Relaxed structures: In0.75Ga0.25As/In0.6875Ga0.3125As on In0.75Ga0.25As(001)

Each layer is strained to the substrate's lattice, and an alloy is one quasirandom cell.

A superlattice of the two layers (As48Ga11In37), relaxed in r2SCAN:
96
Lattice="8.4527 0 0 0 8.4527 0 0 0 35.7112" pbc="T T T"
In 0.011 4.225 0.75
Ga 4.217 4.226 0.757
In 0.013 8.452 0.803
In 4.216 8.451 0.757
As 2.224 4.237 2.208
As 6.231 4.229 2.176
As 2.138 8.44 2.319
As 6.318 8.449 2.284
In 2.181 2.139 3.781
In 6.275 2.139 3.763
In 2.184 6.312 3.833
In 6.279 6.313 3.776
As 8.448 2.125 5.2
As 8.433 6.331 5.248
As 4.234 2.117 5.412
As 4.261 6.338 5.458
In 8.425 4.206 6.747
Ga 4.248 0.025 6.776
In 8.426 0.024 6.752
Ga 4.249 4.205 6.764
As 2.208 4.225 8.115
As 2.216 0.002 8.154
As 6.231 0.101 8.247
As 6.24 4.133 8.21
In 2.164 2.136 9.669
Ga 6.273 2.142 9.664
In 2.178 6.317 9.666
In 6.282 6.322 9.666
As 8.346 2.132 11.016
As 0.003 6.327 11.11
As 4.321 2.214 11.181
As 4.232 6.236 11.276
In 4.249 0.022 12.638
In 8.427 0.027 12.578
In 8.432 4.203 12.637
Ga 4.253 4.203 12.658
As 2.096 0.02 14.098
As 2.22 4.2 14.064
As 6.236 4.221 14.118
As 6.356 0.001 14.155
In 2.151 6.34 15.61
In 2.15 2.108 15.651
In 6.305 2.109 15.676
In 6.307 6.339 15.672
As 0.01 2.118 17.143
As 0.019 6.331 17.133
As 4.21 6.442 17.241
As 4.217 2.008 17.252
In 0.012 4.226 18.666
In 4.216 4.225 18.662
In 0.01 8.45 18.681
Ga 4.218 8.451 18.681
As 2.225 0.002 20.141
As 6.23 0.01 20.112
As 2.116 4.224 20.196
As 6.338 4.214 20.164
In 2.156 2.111 21.719
In 6.298 2.111 21.705
In 2.159 6.342 21.708
In 6.302 6.34 21.655
As 8.45 2.105 23.199
As 8.433 6.35 23.153
As 4.231 2.219 23.322
As 4.256 6.239 23.277
In 8.428 4.249 24.716
Ga 4.249 4.252 24.736
In 4.25 8.435 24.71
In 8.424 8.433 24.71
As 2.216 4.326 26.135
As 6.235 4.227 26.224
As 2.112 8.355 26.186
As 6.335 0.002 26.275
In 2.146 2.117 27.576
Ga 6.3 2.109 27.587
Ga 2.151 6.342 27.568
Ga 6.307 6.344 27.578
As 0.003 6.327 28.847
As 8.351 2.122 28.933
As 4.322 2.019 29.048
As 4.229 6.428 28.963
In 4.25 4.246 30.442
In 8.429 4.249 30.43
Ga 4.252 8.429 30.435
In 8.433 8.427 30.432
As 2.109 4.224 31.923
As 2.224 8.45 31.851
As 6.233 8.427 31.904
As 6.345 4.243 31.98
In 2.15 2.101 33.436
In 2.151 6.346 33.435
In 6.306 2.099 33.459
In 6.307 6.347 33.498
As 0.01 2.085 34.943
As 4.218 2.207 35.042
As 0.02 6.365 34.951
As 4.21 6.243 35.051
